Relaxed structures: amorphous Al60Sr16Ti16Hf8 oxide

A learned potential made each cell by melting and quenching, and DFT then relaxed it at 0 K.

A cell of the glass, with its volume free (Al24Hf3O60Sr6Ti6), relaxed in r2SCAN+rVV10:
99
Lattice="10.678 0 0 0 10.678 0 0 0 10.678" pbc="T T T"
O 8.356 0.313 0.028
O 7.347 8.55 0.021
Al 8.753 7.401 0.062
O 10.568 6.923 0.449
Sr 6.871 4.601 0.533
O 4.359 8.772 0.634
Al 2.925 7.688 0.806
Al 5.887 7.745 0.788
O 3.106 6.035 1.231
O 0.35 1.683 1.371
O 6.58 2.343 1.366
Ti 4.732 2.495 1.373
O 8.245 6.467 1.538
Ti 8.033 9.827 1.523
O 4.245 0.851 1.727
O 9.644 9.107 1.768
Al 0.143 7.845 1.95
O 1.815 8.387 1.985
Sr 2.099 0.084 2.109
O 5.645 6.434 2.156
Sr 10.015 4.768 2.287
O 6.681 8.626 2.327
O 4.311 3.871 2.45
Al 4.11 5.612 2.591
O 7.603 0.398 2.756
Al 7.227 6.976 2.942
Al 0.036 1.984 3.044
Ti 7.337 2.29 3.068
O 7.331 4.265 3.082
O 9.121 2.54 3.222
O 0.31 6.876 3.391
O 1.054 3.369 3.569
Sr 5.456 10.21 3.685
O 3.436 6.402 4.027
O 3.111 9.533 4.043
O 0.757 0.821 4.096
O 8.486 7.482 4.087
O 5.917 1.985 4.272
Hf 2.102 7.853 4.395
Al 7.687 4.694 4.73
O 3.224 1.272 4.819
O 9.453 4.988 4.939
Al 9.926 6.708 4.85
O 6.704 6.151 4.967
O 0.515 9.2 5.166
Hf 1.727 2.644 5.252
O 6.719 9.182 5.551
Al 0.161 0.257 5.736
Ti 4.709 2.091 5.65
O 3.603 3.568 5.652
Al 7.545 7.628 5.735
Al 3.059 10.294 5.715
O 0.827 6.794 5.844
O 7.806 3.378 5.865
O 10.387 2 5.957
Sr 4.623 5.715 6.13
Al 9.7 3.6 6.223
O 4.714 0.095 6.302
O 3.06 8.487 6.254
O 9.186 7.424 6.431
O 0.862 4.106 6.516
O 1.726 0.473 6.741
Al 10.611 8.444 6.658
Al 1.245 5.678 7.138
O 9.847 10.076 7.079
O 5.724 2.433 7.194
Hf 5.986 9.601 7.339
O 6.607 7.62 7.443
Al 7.221 3.451 7.589
O 2.852 6.161 7.695
O 9.033 3.897 7.869
O 6.315 4.94 7.885
Al 2.842 7.984 8.001
O 1.06 8.328 7.979
O 3.423 2.03 8.134
O 7.518 10.591 8.296
O 4.317 8.972 8.505
Ti 1.932 1.244 8.664
O 0.34 5.822 8.709
Al 6.702 6.41 8.716
Ti 9.339 10.238 8.841
Al 5.036 2.265 8.86
O 6.967 2.61 9.236
Al 9.589 4.861 9.194
O 10.478 0.92 9.257
O 8.328 6.107 9.509
Al 0.548 7.5 9.491
O 9.708 8.56 9.521
O 5.358 0.563 9.621
O 1.432 2.771 9.62
Al 7.091 0.955 9.738
Sr 2.869 4.835 9.829
O 2.558 0.052 9.909
O 2.305 7.624 9.865
Al 4.143 9.977 9.976
O 5.682 6.55 10.13
O 4.574 3.194 10.326
Al 10.631 2.279 10.472
O 9.695 3.799 10.602

A cell of the glass, with its volume free (Al24Hf3O63Sr7Ti7), relaxed in r2SCAN+rVV10:
104
Lattice="10.8421 0 0 0 10.8421 0 0 0 10.8421" pbc="T T T"
Ti 1.169 7.399 0.131
O 10.384 1.377 0.32
Al 10.82 4.591 0.305
Hf 4.975 9.848 0.295
O 4.226 1.014 0.513
Al 2.94 4.695 0.686
O 9.339 3.819 0.802
Sr 1.616 10.387 0.902
Sr 7.744 5.824 1.212
O 6.644 10.152 1.184
O 7.885 1.902 1.343
O 1.263 5.093 1.377
O 3.81 5.956 1.613
O 1.601 7.821 1.82
O 3.829 9.415 1.818
Al 9.593 2.346 2
O 3.662 3.558 1.978
Al 3.951 1.826 2.085
O 6.906 7.713 2.305
O 2.384 1.146 2.5
O 6.299 4.32 2.513
Al 6.889 2.668 2.648
O 0.32 3.14 2.625
O 9.047 9.428 2.554
Al 7.25 9.44 2.675
Al 2.958 7.023 2.8
Al 4.654 4.838 2.921
O 10.345 0.894 2.977
O 5.472 1.629 3.031
O 9.724 5.848 3.151
Al 1.022 1.711 3.353
Ti 0.491 4.89 3.361
O 8.495 2.871 3.482
Al 3.943 9.467 3.554
O 1.898 5.945 3.803
O 4.655 6.556 3.767
Al 6.116 7.47 3.814
Sr 0.25 8.229 3.86
O 5.675 9.239 3.939
Al 9.309 10.624 3.852
O 2.79 8.322 4.109
O 7.558 10.84 4.075
O 3.814 0.09 4.426
O 4.474 4.273 4.702
Al 8.81 6.141 4.653
O 7.451 7.205 4.872
Hf 5.787 0.588 4.954
O 0.298 4.216 5.044
O 1.401 1.666 5.09
Al 8.264 3.094 5.19
O 10.063 9.921 5.219
O 6.61 2.479 5.364
O 8.192 4.8 5.632
O 10.06 6.916 5.579
Al 2.837 0.806 5.695
Sr 3.285 6.382 5.89
O 4.219 1.835 6.03
Al 0.406 2.814 6.051
Ti 5.025 3.44 6.142
O 9.537 2.323 6.174
Sr 8.228 8.998 6.535
O 5.488 10.3 6.685
O 2.659 10.446 6.909
O 7.634 0.718 7.129
Al 10.526 6.389 7.131
Al 7.601 5.459 7.229
O 3.779 4.247 7.407
O 1.303 5.827 7.415
O 6.355 4.231 7.461
O 1.113 2.835 7.629
Al 4.084 9.681 7.589
Al 9.074 1.516 7.695
O 6.966 7.028 7.664
O 3.762 7.969 7.819
O 9.195 5.546 8.052
O 10.156 7.859 8.098
Sr 1.005 9.515 8.327
Ti 6.335 0.426 8.411
O 10.283 0.489 8.452
Hf 2.092 4.369 8.529
O 5.12 2.06 8.66
O 6.965 9.559 8.903
O 9.256 2.75 8.976
Ti 5.284 4.086 9.069
Al 6.618 7.828 9.181
O 4.442 10.565 9.152
O 4.902 5.776 9.328
Al 9.374 6.866 9.319
Al 3.746 7.22 9.495
Ti 0.295 1.821 9.566
O 1.987 1.038 9.682
Al 3.749 1.538 9.716
O 7.383 1.118 9.752
O 3.518 3.508 10.047
O 0.831 3.612 10.009
O 2.438 5.919 10.031
O 6.773 3.917 10.243
O 7.992 7.4 10.188
O 5.196 8.055 10.217
O 2.535 8.437 10.162
Ti 8.082 2.691 10.438
O 10.442 6.168 10.505
O 0.046 8.781 10.647
Sr 8.772 10.06 10.811

A cell of the glass, with its volume free (Al24Hf4O62Sr6Ti6), relaxed in r2SCAN+rVV10:
102
Lattice="10.7808 0 0 0 10.7808 0 0 0 10.7808" pbc="T T T"
O 7.734 3.043 0.028
O 3.323 8.874 0.043
Hf 3.477 4.077 0.074
O 9.955 5.344 0.113
O 0.858 0.439 0.205
O 8.926 10.605 0.257
O 8.524 7.956 0.363
Al 8.281 1.397 0.725
Al 0.74 2.117 0.686
O 7.444 5.446 0.662
Al 8.84 4.196 0.836
O 9.816 2.448 0.943
O 4.387 0.487 1.124
O 6.236 9.223 1.101
O 5.11 3.959 1.236
Al 4.454 9.465 1.212
O 0.172 8.781 1.327
Sr 1.853 6.867 1.491
O 2.446 4.426 1.779
Al 6.131 5.268 1.862
O 5.562 6.919 2.217
O 8.053 1.387 2.529
O 0.987 2.309 2.483
Al 6.876 8.19 2.521
O 8.967 4.161 2.553
Ti 9.757 8.135 2.603
O 3.58 8.788 2.616
Sr 1.728 10.483 2.674
Sr 5.669 2.127 2.777
O 8.293 9.384 2.793
O 8.118 6.996 3.048
Al 2.337 3.354 3.103
Hf 9.845 2.475 3.223
O 10.557 6.543 3.197
O 3.398 2.005 3.448
O 6.708 4.577 3.435
Ti 4.324 7.429 3.688
O 10.069 0.576 3.89
Al 8.356 10.764 3.884
O 4.426 5.503 4.005
O 2.294 6.873 4.015
O 5.901 8.629 3.985
O 0.118 8.87 3.979
Hf 8.69 5.418 4.142
O 10.324 3.961 4.544
O 6.752 0.475 4.663
O 2.29 3.923 4.77
Ti 0.535 7.209 4.944
Al 5.757 4.664 4.985
O 4.122 10.731 4.969
O 1.532 0.538 5.089
Al 5.631 9.947 5.069
Ti 3.104 1.36 5.188
Al 3.104 5.701 5.267
O 5.608 2.91 5.509
O 8.843 9.89 5.46
Ti 10.624 10.286 5.541
O 8.57 2.241 5.576
O 9.729 6.521 5.594
O 4.122 7.497 5.588
Al 0.825 4.22 5.691
O 7.406 5.039 5.781
Al 6.917 1.803 5.867
O 1.461 5.82 6.158
O 4.466 5.029 6.372
O 0.449 8.609 6.449
O 5.784 9.454 6.746
O 3.295 2.064 6.922
Al 9.71 2.167 6.908
O 10.451 0.582 7.033
O 0.328 3.243 7.041
Al 5.155 7.762 6.962
O 6.597 6.971 7.317
Sr 8.702 8.301 7.373
Al 7.359 5.464 7.52
O 6.585 1.298 7.571
Hf 4.51 3.46 7.609
O 6.489 4.033 8.219
Al 1.007 8.562 8.167
O 2.25 9.762 8.245
Al 6.204 10.434 8.162
O 4.176 7.724 8.42
Sr 1.601 1.243 8.471
O 8.906 2.547 8.45
O 3.248 4.653 8.643
O 8.625 5.978 8.664
Sr 0.286 4.918 8.835
O 1.545 7.01 8.803
Al 3.164 6.406 9.026
O 7.295 9.426 9.012
Ti 7.269 2.558 9.103
O 4.717 10.586 9.105
O 10.465 9.087 9.166
Al 3.581 9.234 9.179
O 4.551 2.556 9.609
O 6.762 0.987 10.35
O 1.666 3.04 10.327
Al 4.987 1.027 10.37
Al 8.565 6.38 10.425
O 3.465 6.033 10.696
Al 7.616 9.404 10.717
Al 10.516 9.848 10.732

A cell of the glass, with its volume free (Al24Hf3O61Sr7Ti6), relaxed in r2SCAN+rVV10:
101
Lattice="10.8683 0 0 0 10.8683 0 0 0 10.8683" pbc="T T T"
O 5.466 1.605 0.14
O 10.636 1.94 0.107
Sr 10.803 4.553 0.067
O 2.549 5.667 0.095
Ti 5.719 8.293 0.181
O 7.927 8.385 0.193
O 4.183 7.439 0.527
O 10.173 9.647 0.458
O 8.593 5.632 0.75
O 1.698 0.107 0.882
O 8.208 0.846 0.87
O 3.009 2.547 0.945
Al 2.243 7.315 0.911
Ti 5.047 3.187 0.999
O 5.038 5.145 1.391
O 6.819 3.34 1.842
O 0.806 6.577 1.889
O 5.926 9.276 1.892
Sr 3.724 10.809 2.13
Ti 7.197 10.837 2.079
Sr 9.587 7.932 2.16
O 2.601 8.568 2.164
Ti 7.556 5.122 2.25
Sr 10.562 0.782 2.355
O 0.463 3.519 2.438
O 7.307 6.972 2.583
Hf 2.395 3.091 2.743
O 6.097 1.036 2.979
O 4.485 3.215 2.99
Al 4.578 5.325 3.133
Al 6.077 7.995 3.212
O 8.836 4.573 3.309
O 8.369 10.264 3.297
Al 6.154 2.761 3.421
O 2.808 5.093 3.356
Al 1.346 6.081 3.466
O 4.574 7.104 3.491
O 2.185 1.385 3.584
Al 3.173 8.195 3.745
O 6.21 4.935 3.8
Al 10.298 3.808 3.859
O 1.705 7.527 4.491
O 10.005 8.793 4.478
O 3.885 9.566 4.498
O 10.181 2.257 4.622
O 0.312 5.19 4.574
O 6.574 8.806 4.667
Al 8.344 9.388 5.019
O 6.61 2.884 5.084
Al 6.483 4.593 5.548
Al 0.48 8.378 5.506
Al 5.321 9.79 5.54
O 5.063 0.663 5.687
Sr 2.749 0.82 5.834
O 5.019 5.331 6.1
O 7.444 10.616 6.186
Al 10.062 1.822 6.313
Al 0.622 5.484 6.313
O 9.842 0.008 6.6
Hf 6.592 1.537 6.592
O 8.435 8.406 6.588
O 1.322 9.515 6.596
O 10.791 7.076 6.657
O 7.694 4.968 6.775
O 2.222 5.947 6.79
O 2.987 3.343 6.949
O 8.521 2.297 6.995
O 0.046 4.001 6.986
Al 3.64 4.981 7.097
O 0.774 1.509 7.206
O 4.988 9.06 7.158
Sr 6.387 6.918 7.549
Al 8.53 10.098 7.587
Al 1.404 3.136 7.689
Al 9.507 7.593 7.709
Al 0.343 10.553 7.701
O 6.183 3.098 7.946
Al 7.96 3.664 7.991
Sr 2.672 7.991 8.177
O 5.922 0.69 8.359
O 9.99 9.109 8.541
Al 5.756 9.866 8.523
O 4.134 5.942 8.593
O 7.378 9.273 8.76
O 8.829 6.551 8.904
O 3.411 1.483 9.084
O 8.871 0.341 9.19
Ti 5.05 2.11 9.263
O 1.155 10.741 9.254
O 1.388 3.36 9.399
O 8.584 3.29 9.591
O 4.918 9.459 9.988
O 4.803 3.851 10.146
O 6.228 6.682 10.117
Al 8.884 9.598 10.064
Hf 1.746 1.621 10.317
Al 9.005 1.719 10.295
Ti 4.258 5.692 10.44
Al 7.976 6.709 10.395
O 1.63 8.203 10.392
Al 0.939 9.748 10.723

A cell of the glass, with its volume free (Al24Hf3O62Sr6Ti7), relaxed in r2SCAN+rVV10:
102
Lattice="10.7437 0 0 0 10.7437 0 0 0 10.7437" pbc="T T T"
O 4.457 0.082 0.258
O 10.078 5.774 0.294
Ti 0.4 7.399 0.31
O 1.875 6.217 0.379
Al 0.367 0.673 0.479
O 4.256 5.176 0.549
O 0.718 9.585 0.505
O 6.563 7.688 0.61
O 9.167 8.029 0.768
Ti 5.526 9.312 0.774
Al 5.712 6.07 0.922
O 7.055 10.215 1.13
O 5.787 2.264 1.184
O 7.306 5.231 1.205
O 1.953 3.654 1.427
O 9.818 3.325 1.463
Al 8.289 9.165 1.846
O 0.702 1.303 2.082
Sr 3.513 1.72 2.128
O 2.641 9.95 2.065
Sr 7.874 1.819 2.196
O 0.673 7.542 2.212
O 4.882 8.731 2.381
O 9.471 10.32 2.402
Al 0.569 3.118 2.505
Sr 2.906 5.922 2.656
O 5.602 6.207 2.705
Hf 0.659 9.691 2.768
Al 7.257 5.345 3.032
O 0.544 4.892 3.217
Al 10.537 6.506 3.383
O 7.453 8.558 3.357
O 8.804 6.197 3.469
Al 3.595 9.356 3.523
Al 5.857 7.729 3.597
O 3.598 3.73 3.681
O 7.112 3.792 3.73
O 4.305 0.159 4.09
O 2.114 8.533 4.115
O 10.091 8.321 4.204
O 0.828 2.798 4.289
O 0.783 10.683 4.511
Al 8.361 7.594 4.579
O 4.539 8.118 4.682
O 6.773 6.601 4.832
Al 0.69 4.507 5.035
O 0.576 6.38 5.118
Al 0.855 8.134 5.246
Al 1.249 1.407 5.26
Al 7.026 3.149 5.319
Ti 3.765 3.46 5.344
O 8.399 2.057 5.361
O 5.392 2.51 5.609
Sr 9.27 10.432 5.565
Ti 4.615 0.55 5.848
O 2.907 1.771 5.847
O 2.149 4.438 6.136
O 4.503 5.153 6.066
O 10.104 4.257 6.175
O 6.315 0.004 6.339
Al 6.068 5.927 6.278
O 8.355 8.142 6.253
Al 4.101 8.234 6.347
Al 9.627 2.638 6.488
O 3.694 9.88 6.564
O 0.208 1.515 6.682
O 7.129 4.509 6.693
O 0.414 8.75 6.783
O 2.658 7.357 6.998
Al 3.082 5.615 7.074
O 5.313 7.255 7.283
Sr 10.07 6.279 7.461
Al 8.039 8.737 7.877
O 8.664 2.489 7.988
Al 1.554 8.471 8.048
O 8.818 10.288 8.007
Al 6.115 0.038 8.086
O 4.643 0.978 8.236
Sr 2.216 1.612 8.325
Al 7.529 3.812 8.305
O 6.424 9.118 8.631
O 3.359 5.266 8.726
O 8.381 7.311 8.779
O 2.269 9.77 8.925
Al 8.727 0.979 8.97
O 6.022 3.532 9.088
Al 5.428 7.691 9.061
O 0.657 7.52 9.218
O 7.007 0.954 9.358
O 8.595 4.661 9.414
Al 4.766 4.67 9.596
O 0.824 3.878 9.655
O 5.962 6.083 9.66
O 3.662 3.111 9.992
Hf 5.298 1.843 10.118
O 9.865 1.381 10.225
O 4.289 8.424 10.215
Ti 9.989 3.971 10.537
O 2.043 0.937 10.621
Ti 2.36 4.481 10.63
Hf 8.178 6.522 10.569
Ti 2.697 9.981 10.683

A cell of the glass, with its volume free (Al24Hf3O60Sr6Ti6), relaxed in r2SCAN+rVV10:
99
Lattice="10.7383 0 0 0 10.7383 0 0 0 10.7383" pbc="T T T"
O 5.373 2.436 0.014
Sr 7.272 8.556 0.054
O 2.71 3.112 0.255
Al 6.158 0.936 0.422
O 8.052 6.349 0.363
O 10.72 3.093 0.481
O 3.141 7.242 1.054
Al 4.206 8.949 1.121
Al 7.6 4.86 1.216
O 4.918 10.661 1.177
O 7.316 0.643 1.722
Hf 0.91 9.927 1.669
O 0.349 8.062 1.775
Al 10.509 3.972 1.976
O 0.792 5.364 1.971
Al 1.643 6.856 1.957
O 6.051 5.01 2.077
O 5.641 8.417 2.088
O 2.818 9.523 2.116
Sr 4.222 3.037 2.194
O 8.78 4.025 2.175
O 10.556 0.689 2.367
Ti 6.082 6.701 2.798
O 7.69 6.92 3.211
Hf 5.996 10.543 3.172
O 0.304 2.997 3.404
Sr 8.581 1.89 3.468
O 2.377 7.291 3.578
Al 0.879 1.221 3.743
O 3 4.469 3.699
O 2.611 1.69 3.781
O 5.831 1.718 3.751
Sr 9.912 7.186 3.899
Al 2.662 9.032 3.972
O 1.176 10 3.979
O 7.682 10.021 4.07
Al 1.418 3.994 4.332
O 4.93 6.719 4.297
Al 3.281 6.009 4.377
O 4.292 9.676 4.362
O 0.705 5.481 4.806
O 0.076 0.948 5.339
Al 3.178 2.226 5.352
O 7.699 2.948 5.447
Al 6.132 2.128 5.562
Al 8.027 9.357 5.646
O 4.659 3.188 5.726
O 5.996 0.315 5.768
O 9.759 8.943 5.812
Al 0.529 9.891 5.783
O 1.764 3.114 5.884
Al 5.446 7.272 5.894
O 1.956 8.637 5.905
O 9.121 6.168 5.971
O 7.076 7.894 5.954
O 3.418 5.875 6.162
Ti 4.471 10.268 6.203
Al 10.575 5.322 6.3
O 3.255 0.849 6.45
O 10.055 3.668 6.6
O 5.953 5.805 6.72
O 4.446 8.398 6.787
Al 4.637 4.613 6.853
Al 7.706 6.362 6.927
Al 2.401 7.197 6.903
Hf 0.327 1.994 7.116
Ti 8.245 3.139 7.213
O 0.999 6.163 7.339
O 7.995 10.044 7.304
O 6.637 2.045 7.478
O 0.411 10.517 7.571
O 7.903 4.806 7.949
Al 6.794 0.374 8.071
O 9.268 1.876 8.106
O 5.188 10.333 8.088
Ti 9.313 8.853 8.17
O 4.659 3.84 8.391
O 3.155 7.347 8.515
O 8.258 7.283 8.455
Al 4.162 8.916 8.618
O 1.381 2.601 8.707
O 0.395 8.169 8.872
Al 0.654 6.425 9.044
Al 1.133 9.791 9.033
O 2.826 9.965 8.953
Sr 3.598 1.589 9.091
O 10.182 5.29 9.474
Al 8.456 5.521 9.552
O 9.139 9.589 9.677
O 7.039 0.374 9.795
Al 5.694 3.913 9.828
O 1.969 5.623 9.97
Ti 1.325 3.736 10.191
Ti 3.638 6.522 10.156
O 4.766 8.353 10.206
O 7.422 4.084 10.313
O 4.987 5.453 10.388
Sr 9.348 1.209 10.548
O 0.755 10.549 10.56
